Relaxed point defects in SiTiGeO6 (P321)

Each is one defect in a periodic cell, named by the atoms that it adds and removes. Nearby atoms may have rearranged, and its site needn't be the most stable one. Unless it was free, the lattice is the bulk crystal's, which may come from another functional.

One interstitial F atom (FGe9O54Si9Ti9, charge +1), loosely relaxed in r2SCAN:
82
Lattice="8.0412 0 -4.3725 -4.0206 6.9639 -4.3725 4.0206 6.9639 4.3725" pbc="T T T"
Ge 5.192 4.892 -6.562
Ge 1.567 6.976 -6.536
Ge 5.174 9.079 -6.545
O 4.01 3.795 -5.629
O 0.034 6.111 -5.647
O 1.247 8.551 -5.563
O 6.727 8.582 -5.612
O 6.646 4.034 -5.492
O 5.184 10.801 -5.536
O 2.73 6.182 -5.323
O 5.287 6.292 -5.348
O 3.917 8.454 -5.348
Ti 2.626 4.325 -4.448
Ti -1.095 6.891 -4.379
Si 3.984 6.99 -4.361
Ti 6.929 6.963 -4.376
Ti 2.515 9.555 -4.361
Ti 6.506 11.43 -4.353
Si 8.022 0.023 -4.341
Ti 6.521 2.527 -4.335
O 0.906 6.425 -3.512
O 6.762 0.8 -3.366
O 3.913 5.506 -3.388
O -2.727 7.674 -3.379
O 5.312 7.67 -3.404
O 7.959 12.486 -3.373
O 2.82 7.861 -3.331
F -0.114 8.221 -3.303
O 2.646 2.95 -3.174
O 5.186 3.172 -3.176
O 1.17 5.071 -3.245
O 8.13 7.826 -3.221
O 6.699 9.938 -3.216
O 3.999 10.149 -3.162
O 1.163 10.19 -3.166
O 7.982 3.178 -3.131
O -1.311 5.379 -3.108
O 6.724 5.419 -3.137
O 5.292 12.367 -3.148
Si 3.987 2.33 -2.168
Si 8.006 4.668 -2.173
Ge 5.192 4.89 -2.175
Ge 9.629 6.977 -2.182
Ge 5.213 9.078 -2.202
Si 8.023 9.278 -2.244
Si 3.996 11.608 -2.208
Ge 1.211 11.876 -2.197
Ge 1.197 2.083 -2.137
Si -0.079 4.597 -2.067
Si -0.089 9.469 -2.117
Ge 1.711 7.135 -2.022
O 9.306 8.565 -1.251
O 2.721 1.571 -1.204
O 3.975 3.823 -1.217
O 6.673 4.038 -1.181
O 0.138 6.131 -1.203
O 8.137 6.136 -1.18
O 1.193 8.644 -1.237
O 6.743 8.565 -1.243
O 5.219 10.773 -1.208
O -0.028 10.877 -1.185
O 2.679 10.994 -1.185
O 1.173 3.804 -1.146
O -0.08 1.473 -0.951
O 2.791 6.195 -0.989
O 10.799 6.212 -0.966
O 5.305 6.306 -0.976
O 3.94 8.46 -0.973
O 1.317 13.252 -0.946
Ti 2.525 4.449 0.021
Si 4.028 6.995 0.025
Ti 6.949 6.989 -0.003
Ti 2.587 9.572 0.05
O 3.942 5.529 0.992
O 5.308 7.671 0.999
O 2.73 7.755 0.952
O 2.603 3.095 1.247
O 1.251 5.409 1.226
O 6.735 5.396 1.19
O 8.141 7.844 1.183
O 1.192 10.139 1.165
O 3.93 10.064 1.321

One interstitial F atom (FGe9O54Si9Ti9, charge +3), loosely relaxed in r2SCAN:
82
Lattice="8.0412 0 -4.3725 -4.0206 6.9639 -4.3725 4.0206 6.9639 4.3725" pbc="T T T"
Ge 1.605 6.984 -6.598
Ge 5.127 4.831 -6.484
Ge 5.202 9.219 -6.432
O 3.955 3.782 -5.585
O 6.686 4.075 -5.581
O 0.155 6.077 -5.593
O 1.227 8.536 -5.603
O 6.741 8.564 -5.597
O 5.199 10.83 -5.507
O 2.752 6.19 -5.376
O 5.304 6.296 -5.403
O 3.927 8.447 -5.367
Ti -1.133 7.002 -4.806
Ti 6.552 2.575 -4.39
Ti 2.494 4.444 -4.373
Si 3.993 6.967 -4.387
Ti 2.518 9.518 -4.394
Ti 6.945 6.942 -4.326
Ti 6.565 11.406 -4.325
F -2.948 7.842 -3.457
O 6.74 0.811 -3.446
O 3.958 5.5 -3.417
O 2.727 7.742 -3.401
O 5.305 7.66 -3.422
O 8.011 12.523 -3.405
O 0.082 7.616 -3.252
O 2.66 2.958 -3.229
O 5.229 3.177 -3.217
O -1.151 5.483 -3.187
O 8.153 7.841 -3.221
O 6.699 9.926 -3.206
O 1.145 10.054 -3.199
O 3.983 10.098 -3.16
O 5.306 12.344 -3.163
O 8.01 3.19 -3.121
O 1.33 5.363 -3.071
O 6.734 5.414 -3.145
O -1.125 6.897 -2.785
Ge 1.159 2.132 -2.257
Si 4.02 2.358 -2.265
Si 8.009 4.681 -2.174
Ge 5.196 4.89 -2.181
Ge 9.609 6.978 -2.212
Ge 5.208 9.047 -2.189
Si 8.014 9.284 -2.198
Si 4.016 11.56 -2.221
Ge 1.218 11.792 -2.221
Si 0.088 4.623 -2.056
Ge 1.705 6.923 -2.108
Si -0.028 9.364 -2.101
O 2.702 1.624 -1.282
O 3.988 3.803 -1.251
O 1.249 8.527 -1.26
O 6.738 8.522 -1.253
O 9.317 8.573 -1.254
O 6.679 4.027 -1.179
O 8.14 6.138 -1.199
O -0.003 10.81 -1.202
O 5.207 10.757 -1.201
O 2.668 10.991 -1.178
O 1.219 3.741 -1.132
O 0.19 6.078 -1.098
O -0.094 1.479 -1.037
O 10.77 6.17 -1.018
O 5.318 6.284 -0.974
O 3.941 8.437 -0.977
O 1.263 13.27 -0.996
O 2.821 6.15 -0.937
Si 11.924 6.978 -0.089
Ti 2.571 4.407 0.041
Si 4.033 6.967 0.019
Ti 6.949 6.979 -0.035
Ti 2.538 9.498 0.004
O 3.974 5.48 0.996
O 5.311 7.662 0.984
O 2.757 7.758 0.968
O 2.672 2.894 1.204
O 1.289 5.368 1.233
O 6.752 5.383 1.228
O 8.137 7.827 1.167
O 1.205 10.187 1.181
O 3.973 10.198 1.225

One interstitial F atom (FGe9O54Si9Ti9, atomic moments summing to 0.9 μB), loosely relaxed in r2SCAN:
82
Lattice="8.0412 0 -4.3725 -4.0206 6.9639 -4.3725 4.0206 6.9639 4.3725" pbc="T T T"
Ge 5.21 4.861 -6.569
Ge 5.223 9.059 -6.573
Ge 1.605 6.983 -6.474
O 3.992 3.798 -5.62
O 6.691 3.977 -5.566
O 6.744 8.527 -5.621
O 1.292 8.572 -5.566
O 5.204 10.786 -5.616
O 0.086 6.101 -5.472
O 5.3 6.278 -5.367
O 2.779 6.214 -5.278
O 3.974 8.458 -5.331
Ti 6.523 2.501 -4.408
Ti 6.94 6.966 -4.414
Ti 6.512 11.395 -4.379
Ti 2.563 4.407 -4.345
Ti -1.117 6.976 -4.341
Si 4.025 6.972 -4.346
Ti 2.586 9.537 -4.35
O 6.751 0.741 -3.401
O 3.968 5.486 -3.378
O -2.754 7.641 -3.39
O 5.33 7.642 -3.382
O 2.781 7.771 -3.368
O 7.976 12.439 -3.424
O 6.699 5.289 -3.291
O 8.163 7.87 -3.308
O 2.686 2.939 -3.18
O 5.212 3.117 -3.203
O 8.014 3.105 -3.192
O 0.121 7.81 -3.188
O 6.687 9.909 -3.213
O 1.216 10.119 -3.183
O -1.292 5.387 -3.129
O 1.288 5.358 -3.13
O 4.029 10.142 -3.094
O 5.522 12.183 -2.735
Si 8.006 4.599 -2.321
Ge 9.631 6.944 -2.274
Ge 1.205 2.074 -2.19
Si 4.01 2.306 -2.18
Si -0.012 4.622 -2.172
Ge 5.235 4.841 -2.207
Ge 1.596 6.954 -2.19
Ge 5.24 9.042 -2.157
Si -0.006 9.278 -2.2
Si 8.021 9.277 -2.233
Ge 1.191 11.823 -2.165
Si 4.01 11.57 -2.034
O 7.924 6.226 -1.629
O 9.3 8.5 -1.27
O 2.722 1.575 -1.206
O 1.201 3.789 -1.179
O 4.022 3.794 -1.238
O 6.726 4.022 -1.217
O 0.108 6.095 -1.185
O 1.287 8.545 -1.237
O 6.776 8.521 -1.24
O -0.043 10.757 -1.227
O 2.658 10.954 -1.126
O -0.075 1.449 -0.99
O 2.78 6.164 -0.993
O 5.347 6.241 -0.98
O 10.805 6.162 -1.039
O 3.966 8.4 -0.983
O 5.187 10.676 -1.035
O 1.287 13.234 -0.977
Ti 2.569 4.391 -0.034
F 8.698 5.869 0.046
Si 4.044 6.935 -0.017
Ti 6.996 6.897 0.009
Si 12.034 6.946 -0.015
Ti 2.539 9.47 0.015
O 3.976 5.47 0.966
O 5.35 7.629 0.966
O 2.791 7.722 0.962
O 1.297 5.34 1.149
O 2.689 2.934 1.164
O 8.145 7.806 1.25
O 1.204 10.12 1.174
O 3.99 10.093 1.248
O 6.767 5.365 1.301

One interstitial F atom (FGe9O54Si9Ti9, charge +2, atomic moments summing to 0.9 μB), loosely relaxed in r2SCAN:
82
Lattice="8.0412 0 -4.3725 -4.0206 6.9639 -4.3725 4.0206 6.9639 4.3725" pbc="T T T"
Ge 5.215 4.915 -6.594
Ge 1.564 6.977 -6.538
Ge 5.157 9.083 -6.536
O 4.048 3.799 -5.657
O 0.029 6.126 -5.59
O 1.246 8.551 -5.552
O 6.708 8.576 -5.602
O 6.645 4.063 -5.491
O 5.176 10.798 -5.537
O 2.752 6.167 -5.363
O 5.29 6.299 -5.361
O 3.901 8.452 -5.331
Ti 2.682 4.269 -4.497
Ti -1.215 6.934 -4.446
Si 3.978 6.968 -4.377
Ti 6.906 6.973 -4.365
Ti 2.508 9.57 -4.378
Ti 6.5 11.428 -4.356
Si 7.978 0.034 -4.345
Ti 6.513 2.539 -4.341
O 1.153 6.358 -3.544
O 6.742 0.812 -3.371
O 3.906 5.489 -3.406
O -2.763 7.679 -3.383
O 5.295 7.659 -3.398
O 7.959 12.49 -3.389
O 1.225 5.045 -3.256
O 2.787 7.823 -3.308
O 2.65 2.944 -3.172
O 5.182 3.176 -3.177
O 8.125 7.827 -3.229
F -0.107 8.097 -3.244
O 6.693 9.936 -3.216
O 1.145 10.157 -3.174
O 7.973 3.181 -3.13
O -1.265 5.426 -3.114
O 6.72 5.423 -3.14
O 3.983 10.135 -3.146
O 5.277 12.365 -3.135
Si 8.033 9.282 -2.263
Si 3.994 2.334 -2.166
Si 8.005 4.673 -2.177
Ge 5.186 4.897 -2.175
Ge 9.625 6.979 -2.186
Ge 5.214 9.076 -2.2
Si 3.991 11.611 -2.191
Ge 1.201 11.846 -2.206
Ge 1.189 2.104 -2.146
Si -0.103 9.443 -2.122
Si -0.081 4.615 -2.041
Ge 1.701 7.144 -1.921
O 9.306 8.571 -1.262
O 2.711 1.589 -1.198
O 3.976 3.825 -1.215
O 6.666 4.043 -1.178
O 8.13 6.14 -1.183
O 0.173 6.16 -1.23
O 6.749 8.585 -1.238
O 1.187 8.67 -1.206
O 5.216 10.782 -1.197
O -0.049 10.868 -1.199
O 2.665 11.002 -1.179
O 1.177 3.823 -1.141
O -0.09 1.487 -0.96
O 2.815 6.182 -0.969
O 10.778 6.214 -0.964
O 5.313 6.308 -0.969
O 3.941 8.459 -0.971
O 1.275 13.26 -0.969
Ti 2.538 4.435 0.037
Si 4.039 6.996 0.038
Ti 6.954 6.996 -0.003
Ti 2.595 9.579 0.05
O 3.945 5.526 0.999
O 5.311 7.681 1.006
O 2.734 7.764 0.955
O 1.203 10.154 1.149
O 2.604 3.046 1.232
O 1.253 5.407 1.222
O 6.735 5.399 1.211
O 8.138 7.842 1.2
O 3.946 10.113 1.314

One interstitial F atom (FGe18O108Si18Ti18, charge -1), relaxed in r2SCAN:
163
Lattice="8.0412 0 -8.745 -4.0206 6.9639 -8.745 4.0206 6.9639 8.745" pbc="T T T"
O 2.78 6.163 -14.13
O 5.326 6.275 -14.105
O 3.955 8.428 -14.105
Si 4.01 6.951 -13.126
O 3.971 5.47 -12.157
O 2.747 7.704 -12.183
O 5.296 7.638 -12.118
Ge 5.227 4.86 -10.929
Ge 1.541 6.952 -10.926
Ge 5.219 9.057 -10.925
O 1.497 8.791 -10.316
O -0.001 5.983 -10.117
O 4.005 3.797 -9.986
O 6.753 8.53 -9.973
O 6.715 3.998 -9.92
O 5.225 10.773 -9.922
O 2.774 6.171 -9.747
O 5.317 6.264 -9.717
O 3.971 8.428 -9.707
F 0.851 7.412 -8.906
Ti 2.523 4.435 -8.763
Si -3.971 6.959 -8.756
Ti 6.952 6.958 -8.752
Ti 2.505 9.492 -8.796
Ti 6.582 11.39 -8.758
Ti 6.585 2.527 -8.748
Ti -0.966 6.976 -8.737
Si 4.013 6.963 -8.731
O 6.81 0.772 -7.781
O 3.96 5.485 -7.775
O 5.332 7.646 -7.766
O -2.686 7.659 -7.772
O 8.007 12.452 -7.781
O 2.809 7.764 -7.709
O 2.685 2.95 -7.595
O 5.233 3.152 -7.588
O 8.159 7.813 -7.578
O 6.719 9.918 -7.586
O 1.172 10.047 -7.572
O 8.029 3.154 -7.513
O -1.261 5.368 -7.516
O 1.278 5.377 -7.483
O 6.758 5.388 -7.52
O 4.013 10.124 -7.543
O 5.314 12.341 -7.536
O -0.118 7.758 -7.151
Si 4.014 2.32 -6.599
Si 8.033 4.642 -6.552
Ge 5.229 4.86 -6.568
Ge 5.223 9.068 -6.579
Si 8.045 9.284 -6.588
Si 4.023 11.595 -6.579
Si -0.004 4.631 -6.524
Ge 1.552 6.995 -6.546
Si -0.05 9.299 -6.465
O 2.743 1.558 -5.632
O 5.306 1.588 -5.634
O 3.982 3.811 -5.644
O -1.338 3.985 -5.551
O 6.702 4.006 -5.563
O 8.148 6.117 -5.564
O 6.759 8.542 -5.623
O 9.33 8.546 -5.616
O -0.003 10.799 -5.59
O 5.231 10.767 -5.576
O 8.042 10.764 -5.627
O 2.687 10.962 -5.592
O 4.135 13.065 -5.582
O 1.213 3.783 -5.549
O 9.225 3.832 -5.54
O 0.103 6.041 -5.457
O 1.29 8.578 -5.532
O 2.748 6.2 -5.355
O 5.314 6.272 -5.362
O 3.968 8.446 -5.354
O -1.368 8.661 -5.429
Ti 6.566 2.525 -4.38
Ti 2.547 4.449 -4.395
Ti -1.103 6.969 -4.364
Si 4.012 6.978 -4.385
Ti 6.956 6.978 -4.389
Ti 2.542 9.514 -4.376
Ti 6.576 11.375 -4.389
O 3.953 5.522 -3.406
O 5.326 7.655 -3.407
O 2.766 7.752 -3.392
O 5.182 3.273 -3.348
O 2.698 12.276 -3.261
O 4.122 0.861 -3.238
O 2.674 2.96 -3.23
O 6.777 5.418 -3.153
O 0.105 7.81 -3.182
O 8.17 7.815 -3.207
O -1.344 9.933 -3.161
O 6.722 9.902 -3.211
O 1.191 10.104 -3.2
O 4.033 10.081 -3.178
O 9.259 10.115 -3.199
O 5.317 12.311 -3.203
O -0.005 3.147 -3.136
O 8.007 3.153 -3.128
O -1.286 5.384 -3.129
O 1.293 5.365 -3.129
O 9.33 5.372 -3.139
Si 4.04 2.374 -2.297
Si 3.999 11.547 -2.27
Ge 1.242 2.088 -2.19
Si -0.001 4.631 -2.172
Si 8.035 4.648 -2.169
Ge 5.24 4.893 -2.22
Ge 1.591 6.961 -2.188
Ge 9.648 6.961 -2.187
Ge 5.25 9.048 -2.19
Si -0.007 9.28 -2.192
Si 8.049 9.281 -2.209
Ge 1.213 11.832 -2.196
O 2.809 1.592 -1.252
O 4.012 3.831 -1.283
O 1.221 3.797 -1.177
O 6.706 4.065 -1.175
O 0.115 6.098 -1.176
O 8.177 6.121 -1.183
O 1.281 8.542 -1.228
O 6.775 8.52 -1.243
O 9.343 8.551 -1.244
O 5.232 10.748 -1.213
O -0.005 10.768 -1.234
O 2.676 10.916 -1.234
O -0.024 1.468 -0.987
O 2.765 6.178 -0.979
O 10.838 6.183 -0.991
O 5.317 6.286 -0.997
O 3.97 8.432 -0.989
O 1.347 13.232 -0.989
Ti 2.566 4.402 -0.004
Si 4.017 6.959 -0.01
Ti 6.953 6.958 -0.011
Ti 2.56 9.503 -0.012
O 3.978 5.473 0.961
O 5.322 7.648 0.966
O 2.775 7.736 0.973
O 2.677 2.959 1.215
O 1.288 5.369 1.224
O 6.757 5.383 1.209
O 8.161 7.815 1.152
O 1.218 10.112 1.162
O 4.017 10.117 1.23
Ge 1.202 2.09 2.194
Ge 5.24 4.848 2.166
Ge 1.593 6.958 2.175
Ge 9.643 6.959 2.167
Ge 5.235 9.054 2.174
Ge 1.224 11.827 2.173
O 2.76 6.178 3.389
O 5.309 6.27 3.364
O 3.97 8.429 3.388
Ti 6.943 6.935 4.345
Ti 2.531 4.417 4.38
Si 4.018 6.953 4.361
Ti 2.558 9.493 4.373
O 3.96 5.488 5.344
O 5.329 7.643 5.34
O 2.775 7.737 5.345
